Relaxed structures from a DFT study of these cases:
- interstitial S in CoSi2 (Fm-3m)
- S on Co's site in CoSi2 (Fm-3m)
- S on Si's site in CoSi2 (Fm-3m)

They can include metastable forms and reference structures, such as a clean host or a free molecule. Learned potentials proposed many of the starting structures, and made any amorphous part.

A periodic cell (Co64SSi128), relaxed in r2SCAN:
193
Lattice="0 10.632 10.632 10.632 0 10.632 10.632 10.632 0" pbc="T T T"
Co 0.006 0.006 0.006
Co 7.985 7.985 0
Si 4.038 4.038 1.073
Si 1.332 1.332 1.332
Si 6.654 6.654 1.318
Si 9.306 9.306 1.334
Co 5.186 2.69 2.69
Co 2.69 5.186 2.69
Co 7.963 5.312 2.655
Co 5.312 7.963 2.655
S 3.062 3.062 3.062
Si 4.038 1.073 4.038
Si 1.073 4.038 4.038
Si 6.692 4.004 4.004
Si 9.301 6.645 3.988
Si 4.004 6.692 4.004
Si 6.69 6.69 3.988
Si 6.645 9.301 3.988
Si 9.308 9.308 3.975
Si 11.948 9.271 3.992
Si 9.271 11.948 3.992
Si 11.885 11.885 3.966
Si 4.269 4.269 4.269
Co 2.69 2.69 5.186
Co 7.963 2.655 5.312
Co 10.624 5.313 5.313
Co 2.655 7.963 5.312
Co 8.004 8.004 5.326
Co 5.313 10.624 5.313
Co 10.624 10.624 5.326
Co 5.458 5.458 5.458
Si 9.301 3.988 6.645
Si 11.95 6.644 6.644
Si 3.988 9.301 6.645
Si 11.965 9.302 6.644
Si 6.644 11.95 6.644
Si 9.302 11.965 6.644
Si 11.984 11.984 6.609
Si 14.627 11.968 6.627
Si 11.968 14.627 6.627
Si 6.654 1.318 6.654
Si 4.004 4.004 6.692
Si 6.69 3.988 6.69
Si 1.318 6.654 6.654
Si 3.988 6.69 6.69
Si 6.738 6.738 6.738
Si 9.325 6.654 6.654
Si 6.654 9.325 6.654
Si 9.315 9.315 6.666
Si 14.611 9.284 6.653
Si 9.284 14.611 6.653
Co 7.985 0 7.985
Co 5.312 2.655 7.963
Co 2.655 5.312 7.963
Co 8.004 5.326 8.004
Co 0 7.985 7.985
Co 5.326 8.004 8.004
Co 10.645 7.986 7.986
Co 15.945 7.974 7.974
Co 7.986 10.645 7.986
Co 13.293 10.651 7.952
Co 10.651 13.293 7.952
Co 7.974 15.945 7.974
Si 9.306 1.334 9.306
Si 6.645 3.988 9.301
Si 9.308 3.975 9.308
Si 11.948 3.992 9.271
Si 3.988 6.645 9.301
Si 11.965 6.644 9.302
Si 6.654 6.654 9.325
Si 9.315 6.666 9.315
Si 14.611 6.653 9.284
Si 1.334 9.306 9.306
Si 3.975 9.308 9.308
Si 6.666 9.315 9.315
Si 9.312 9.312 9.312
Si 11.979 9.31 9.31
Si 14.608 9.301 9.301
Si 17.275 9.305 9.305
Si 3.992 11.948 9.271
Si 6.644 11.965 9.302
Si 9.31 11.979 9.31
Si 11.96 11.96 9.298
Si 14.62 11.961 9.303
Si 17.27 11.957 9.299
Si 6.653 14.611 9.284
Si 9.301 14.608 9.301
Si 11.961 14.62 9.303
Si 14.616 14.616 9.312
Si 9.305 17.275 9.305
Si 11.957 17.27 9.299
Co 5.313 5.313 10.624
Co 10.624 5.326 10.624
Co 7.986 7.986 10.645
Co 5.326 10.624 10.624
Co 10.636 10.636 10.636
Co 15.94 10.627 10.627
Co 13.287 13.287 10.627
Co 18.592 13.286 10.625
Co 10.627 15.94 10.627
Co 13.286 18.592 10.625
Co 13.293 7.952 10.651
Co 7.952 13.293 10.651
Si 9.271 3.992 11.948
Si 11.885 3.966 11.885
Si 3.992 9.271 11.948
Si 3.966 11.885 11.885
Si 6.644 6.644 11.95
Si 9.302 6.644 11.965
Si 11.984 6.609 11.984
Si 14.627 6.627 11.968
Si 6.644 9.302 11.965
Si 9.31 9.31 11.979
Si 11.96 9.298 11.96
Si 14.62 9.303 11.961
Si 17.27 9.299 11.957
Si 6.609 11.984 11.984
Si 9.298 11.96 11.96
Si 11.962 11.962 11.962
Si 14.615 11.956 11.956
Si 17.267 11.957 11.957
Si 19.914 11.952 11.952
Si 6.627 14.627 11.968
Si 9.303 14.62 11.961
Si 11.956 14.615 11.956
Si 14.616 14.616 11.955
Si 17.264 14.615 11.957
Si 9.299 17.27 11.957
Si 11.957 17.267 11.957
Si 14.615 17.264 11.957
Si 11.952 19.914 11.952
Co 10.651 7.952 13.293
Co 13.287 10.627 13.287
Co 18.592 10.625 13.286
Co 7.952 10.651 13.293
Co 10.627 13.287 13.287
Co 15.939 13.286 13.286
Co 21.206 13.289 13.289
Co 13.286 15.939 13.286
Co 18.588 15.952 13.281
Co 10.625 18.592 13.286
Co 15.952 18.588 13.281
Co 13.289 21.206 13.289
Si 11.968 6.627 14.627
Si 9.284 6.653 14.611
Si 6.653 9.284 14.611
Si 9.301 9.301 14.608
Si 11.961 9.303 14.62
Si 14.616 9.312 14.616
Si 6.627 11.968 14.627
Si 9.303 11.961 14.62
Si 11.956 11.956 14.615
Si 14.616 11.955 14.616
Si 17.264 11.957 14.615
Si 9.312 14.616 14.616
Si 11.955 14.616 14.616
Si 14.615 14.615 14.615
Si 17.258 14.614 14.614
Si 19.856 14.625 14.625
Si 11.957 17.264 14.615
Si 14.614 17.258 14.614
Si 17.274 17.274 14.621
Si 14.625 19.856 14.625
Co 7.974 7.974 15.945
Co 10.627 10.627 15.94
Co 13.286 13.286 15.939
Co 15.946 15.946 15.946
Co 18.588 13.281 15.952
Co 21.205 15.986 15.986
Co 13.281 18.588 15.952
Co 15.986 21.205 15.986
Si 9.305 9.305 17.275
Si 11.958 9.299 17.27
Si 9.299 11.958 17.27
Si 11.957 11.957 17.267
Si 14.615 11.957 17.264
Si 11.957 14.615 17.264
Si 14.614 14.614 17.258
Si 17.274 14.621 17.274
Si 14.621 17.274 17.274
Si 17.274 17.274 17.274
Si 19.914 17.304 17.304
Si 17.304 19.914 17.304
Co 13.286 10.625 18.592
Co 10.625 13.286 18.592
Co 15.952 13.281 18.588
Co 13.281 15.952 18.588
Si 11.952 11.952 19.914
Si 14.625 14.625 19.856
Si 17.304 17.304 19.914
Si 19.942 19.942 19.942
Co 13.289 13.289 21.206
Co 15.986 15.986 21.205

A periodic cell (Co63SSi128), relaxed in r2SCAN:
192
Lattice="0 10.632 10.632 10.632 0 10.632 10.632 10.632 0" pbc="T T T"
S 0 0 0
Co 2.638 2.638 0
Co 5.316 5.316 0
Co 7.994 7.994 0
Si 3.99 3.99 1.327
Si 6.642 6.642 1.327
Si 1.453 1.453 1.453
Si 9.179 9.179 1.453
Co 2.638 0 2.638
Co 0 2.638 2.638
Co 10.632 7.994 2.638
Co 7.994 10.632 2.638
Co 5.318 2.659 2.659
Co 2.659 5.318 2.659
Co 7.973 5.314 2.659
Co 5.314 7.973 2.659
Si 3.99 1.327 3.99
Si 1.327 3.99 3.99
Si 3.986 3.986 3.986
Si 6.644 3.987 3.987
Si 3.987 6.644 3.987
Si 6.646 6.646 3.986
Si 9.305 6.642 3.99
Si 6.642 9.305 3.99
Si 9.301 9.301 4.027
Si 11.962 9.301 4.027
Si 9.301 11.962 4.027
Si 11.962 11.962 4.027
Co 5.316 0 5.316
Co 2.659 2.659 5.318
Co 7.973 2.659 5.314
Co 0 5.316 5.316
Co 5.316 5.316 5.316
Co 10.632 5.316 5.316
Co 2.659 7.973 5.314
Co 7.973 7.973 5.318
Co 13.291 7.973 5.318
Co 5.316 10.632 5.316
Co 10.632 10.632 5.321
Co 7.973 13.291 5.318
Si 6.642 1.327 6.642
Si 3.987 3.987 6.644
Si 6.646 3.986 6.646
Si 9.305 3.99 6.642
Si 1.327 6.642 6.642
Si 3.986 6.646 6.646
Si 6.644 6.644 6.644
Si 9.303 6.647 6.647
Si 11.961 6.647 6.647
Si 3.99 9.305 6.642
Si 6.647 9.303 6.647
Si 14.617 9.303 6.647
Si 6.647 11.961 6.647
Si 14.617 11.961 6.647
Si 9.303 14.617 6.647
Si 11.961 14.617 6.647
Si 9.3 9.3 6.655
Si 11.964 9.3 6.655
Si 9.3 11.964 6.655
Si 11.964 11.964 6.655
Co 7.994 0 7.994
Co 10.632 2.638 7.994
Co 5.314 2.659 7.973
Co 2.659 5.314 7.973
Co 7.973 5.318 7.973
Co 13.291 5.318 7.973
Co 0 7.994 7.994
Co 5.318 7.973 7.973
Co 10.632 7.975 7.975
Co 15.946 7.973 7.973
Co 2.638 10.632 7.994
Co 7.975 10.632 7.975
Co 13.288 10.632 7.975
Co 5.318 13.291 7.973
Co 10.632 13.288 7.975
Co 7.973 15.946 7.973
Si 9.179 1.453 9.179
Si 1.453 9.179 9.179
Si 6.642 3.99 9.305
Si 9.301 4.027 9.301
Si 11.962 4.027 9.301
Si 3.99 6.642 9.305
Si 6.647 6.647 9.303
Si 14.617 6.647 9.303
Si 9.3 6.655 9.3
Si 11.964 6.655 9.3
Si 4.027 9.301 9.301
Si 6.655 9.3 9.3
Si 9.304 9.304 9.304
Si 11.96 9.304 9.304
Si 14.609 9.3 9.3
Si 17.237 9.301 9.301
Si 4.027 11.962 9.301
Si 6.655 11.964 9.3
Si 9.304 11.96 9.304
Si 11.96 11.96 9.304
Si 14.609 11.964 9.3
Si 17.237 11.962 9.301
Si 6.647 14.617 9.303
Si 9.3 14.609 9.3
Si 11.964 14.609 9.3
Si 14.617 14.617 9.303
Si 9.301 17.237 9.301
Si 11.962 17.237 9.301
Co 7.994 2.638 10.632
Co 5.316 5.316 10.632
Co 10.632 5.321 10.632
Co 2.638 7.994 10.632
Co 7.975 7.975 10.632
Co 13.288 7.975 10.632
Co 5.321 10.632 10.632
Co 10.632 10.632 10.632
Co 15.943 10.632 10.632
Co 7.975 13.288 10.632
Co 13.288 13.288 10.632
Co 10.632 15.943 10.632
Si 9.301 4.027 11.962
Si 11.962 4.027 11.962
Si 6.647 6.647 11.961
Si 14.617 6.647 11.961
Si 9.3 6.655 11.964
Si 11.964 6.655 11.964
Si 4.027 9.301 11.962
Si 6.655 9.3 11.964
Si 9.304 9.304 11.96
Si 11.96 9.304 11.96
Si 14.609 9.3 11.964
Si 17.237 9.301 11.962
Si 4.027 11.962 11.962
Si 6.655 11.964 11.964
Si 9.304 11.96 11.96
Si 11.96 11.96 11.96
Si 14.609 11.964 11.964
Si 17.237 11.962 11.962
Si 6.647 14.617 11.961
Si 9.3 14.609 11.964
Si 11.964 14.609 11.964
Si 14.617 14.617 11.961
Si 17.274 14.622 11.959
Si 9.301 17.237 11.962
Si 11.962 17.237 11.962
Si 14.622 17.274 11.959
Si 19.811 12.085 12.085
Si 12.085 19.811 12.085
Co 7.973 5.318 13.291
Co 5.318 7.973 13.291
Co 10.632 7.975 13.288
Co 7.975 10.632 13.288
Co 13.288 10.632 13.288
Co 10.632 13.288 13.288
Co 15.946 13.291 13.291
Co 13.291 15.946 13.291
Si 9.303 6.647 14.617
Si 11.961 6.647 14.617
Si 6.647 9.303 14.617
Si 9.3 9.3 14.609
Si 11.964 9.3 14.609
Si 14.617 9.303 14.617
Si 6.647 11.961 14.617
Si 9.3 11.964 14.609
Si 11.964 11.964 14.609
Si 14.617 11.961 14.617
Si 17.274 11.959 14.622
Si 9.303 14.617 14.617
Si 11.961 14.617 14.617
Si 14.619 14.619 14.619
Si 17.278 14.618 14.618
Si 19.937 14.622 14.622
Si 11.959 17.274 14.622
Si 14.618 17.278 14.618
Si 17.276 17.276 14.619
Si 14.622 19.937 14.622
Co 7.973 7.973 15.946
Co 10.632 10.632 15.943
Co 13.291 13.291 15.946
Co 15.948 15.948 15.948
Si 9.301 9.301 17.237
Si 11.962 9.301 17.237
Si 9.301 11.962 17.237
Si 11.962 11.962 17.237
Si 14.622 11.959 17.274
Si 11.959 14.622 17.274
Si 14.618 14.618 17.278
Si 17.276 14.619 17.276
Si 14.619 17.276 17.276
Si 17.278 17.278 17.278
Si 19.937 17.274 17.274
Si 17.274 19.937 17.274
Si 12.085 12.085 19.811
Si 19.811 19.811 19.811
Si 14.622 14.622 19.937
Si 17.274 17.274 19.937

A periodic cell (Co64SSi127), relaxed in r2SCAN:
192
Lattice="0 10.632 10.632 10.632 0 10.632 10.632 10.632 0" pbc="T T T"
Co 5.302 5.302 0.004
Co 7.988 7.988 0.004
Co 0.059 0.059 0.059
Co 2.599 2.599 0.059
S 1.329 1.329 1.329
Si 3.977 3.977 1.336
Si 6.645 6.645 1.322
Si 9.313 9.313 1.336
Co 2.599 0.059 2.599
Co 0.059 2.599 2.599
Co 5.329 2.665 2.665
Co 2.665 5.329 2.665
Co 7.974 5.316 2.656
Co 5.316 7.974 2.656
Co 10.625 7.961 2.665
Co 7.961 10.625 2.665
Si 3.977 1.336 3.977
Si 1.336 3.977 3.977
Si 3.992 3.992 3.992
Si 6.649 3.992 3.992
Si 3.992 6.649 3.992
Si 6.645 6.645 3.984
Si 9.297 6.641 3.992
Si 6.641 9.297 3.992
Si 9.298 9.298 3.992
Si 11.953 9.313 3.977
Si 9.313 11.953 3.977
Si 11.961 11.961 4.082
Co 5.302 0.004 5.302
Co 2.665 2.665 5.329
Co 7.974 2.656 5.316
Co 0.004 5.302 5.302
Co 5.32 5.32 5.32
Co 10.634 5.316 5.316
Co 2.656 7.974 5.316
Co 7.97 7.97 5.32
Co 13.286 7.988 5.302
Co 5.316 10.634 5.316
Co 10.625 10.625 5.329
Co 7.988 13.286 5.302
Si 6.645 1.322 6.645
Si 3.992 3.992 6.649
Si 6.645 3.984 6.645
Si 9.297 3.992 6.641
Si 1.322 6.645 6.645
Si 3.984 6.645 6.645
Si 6.645 6.645 6.645
Si 9.306 6.645 6.645
Si 11.968 6.645 6.645
Si 3.992 9.297 6.641
Si 6.645 9.306 6.645
Si 9.297 9.297 6.649
Si 11.963 9.301 6.649
Si 14.62 9.302 6.642
Si 6.645 11.968 6.645
Si 9.301 11.963 6.649
Si 14.621 11.959 6.649
Si 9.302 14.62 6.642
Si 11.959 14.621 6.649
Si 11.961 11.961 6.662
Co 7.988 0.004 7.988
Co 5.316 2.656 7.974
Co 10.625 2.665 7.961
Co 2.656 5.316 7.974
Co 7.97 5.32 7.97
Co 13.286 5.302 7.988
Co 0.004 7.988 7.988
Co 5.32 7.97 7.97
Co 10.634 7.974 7.974
Co 2.665 10.625 7.961
Co 7.974 10.634 7.974
Co 13.292 10.63 7.976
Co 5.302 13.286 7.988
Co 10.63 13.292 7.976
Si 9.313 1.336 9.313
Si 6.641 3.992 9.297
Si 9.298 3.992 9.298
Si 11.953 3.977 9.313
Si 3.992 6.641 9.297
Si 6.645 6.645 9.306
Si 9.297 6.649 9.297
Si 11.963 6.649 9.301
Si 14.62 6.642 9.302
Si 1.336 9.313 9.313
Si 3.992 9.298 9.298
Si 6.649 9.297 9.297
Si 9.303 9.303 9.303
Si 11.962 9.304 9.304
Si 14.621 9.301 9.301
Si 17.28 9.302 9.302
Si 3.977 11.953 9.313
Si 6.649 11.963 9.301
Si 9.304 11.962 9.304
Si 11.961 11.961 9.305
Si 14.618 11.96 9.304
Si 17.272 11.959 9.301
Si 6.642 14.62 9.302
Si 9.301 14.621 9.301
Si 11.96 14.618 9.304
Si 14.619 14.619 9.303
Si 9.302 17.28 9.302
Si 11.959 17.272 9.301
Co 7.961 2.665 10.625
Co 5.316 5.316 10.634
Co 10.625 5.329 10.625
Co 2.665 7.961 10.625
Co 7.974 7.974 10.634
Co 13.292 7.976 10.63
Co 5.329 10.625 10.625
Co 10.632 10.632 10.632
Co 15.946 10.63 10.63
Co 7.976 13.292 10.63
Co 13.29 13.29 10.632
Co 10.63 15.946 10.63
Si 9.313 3.977 11.953
Si 11.961 4.082 11.961
Si 6.645 6.645 11.968
Si 9.301 6.649 11.963
Si 14.621 6.649 11.959
Si 11.961 6.662 11.961
Si 3.977 9.313 11.953
Si 6.649 9.301 11.963
Si 9.304 9.304 11.962
Si 11.961 9.305 11.961
Si 14.618 9.304 11.96
Si 17.272 9.301 11.959
Si 4.082 11.961 11.961
Si 6.662 11.961 11.961
Si 9.305 11.961 11.961
Si 11.961 11.961 11.961
Si 14.617 11.961 11.961
Si 17.26 11.961 11.961
Si 19.84 11.961 11.961
Si 6.649 14.621 11.959
Si 9.304 14.618 11.96
Si 11.961 14.617 11.961
Si 14.618 14.618 11.962
Si 17.272 14.621 11.963
Si 9.301 17.272 11.959
Si 11.961 17.26 11.961
Si 14.621 17.272 11.963
Si 11.961 19.84 11.961
Co 7.988 5.302 13.286
Co 5.302 7.988 13.286
Co 10.63 7.976 13.292
Co 7.976 10.63 13.292
Co 13.29 10.632 13.29
Co 10.632 13.29 13.29
Co 15.946 13.292 13.292
Co 13.292 15.946 13.292
Si 9.302 6.642 14.62
Si 11.959 6.649 14.621
Si 6.642 9.302 14.62
Si 9.301 9.301 14.621
Si 11.96 9.304 14.618
Si 14.619 9.303 14.619
Si 6.649 11.959 14.621
Si 9.304 11.96 14.618
Si 11.961 11.961 14.617
Si 14.618 11.962 14.618
Si 17.272 11.963 14.621
Si 9.303 14.619 14.619
Si 11.962 14.618 14.618
Si 14.621 14.621 14.621
Si 17.28 14.62 14.62
Si 19.965 14.589 14.589
Si 11.963 17.272 14.621
Si 14.62 17.28 14.62
Si 17.277 17.277 14.61
Si 14.589 19.965 14.589
Co 10.63 10.63 15.946
Co 13.292 13.292 15.946
Co 15.949 15.949 15.949
Co 18.604 18.604 15.949
Si 9.302 9.302 17.28
Si 11.959 9.301 17.272
Si 9.301 11.959 17.272
Si 11.961 11.961 17.26
Si 14.621 11.963 17.272
Si 11.963 14.621 17.272
Si 14.62 14.62 17.28
Si 17.277 14.61 17.277
Si 14.61 17.277 17.277
Si 17.277 17.277 17.277
Si 19.944 17.277 17.277
Si 17.277 19.944 17.277
Co 18.604 15.949 18.604
Co 15.949 18.604 18.604
Si 11.961 11.961 19.84
Si 17.277 17.277 19.944
Si 14.589 14.589 19.965
Si 19.965 19.965 19.965
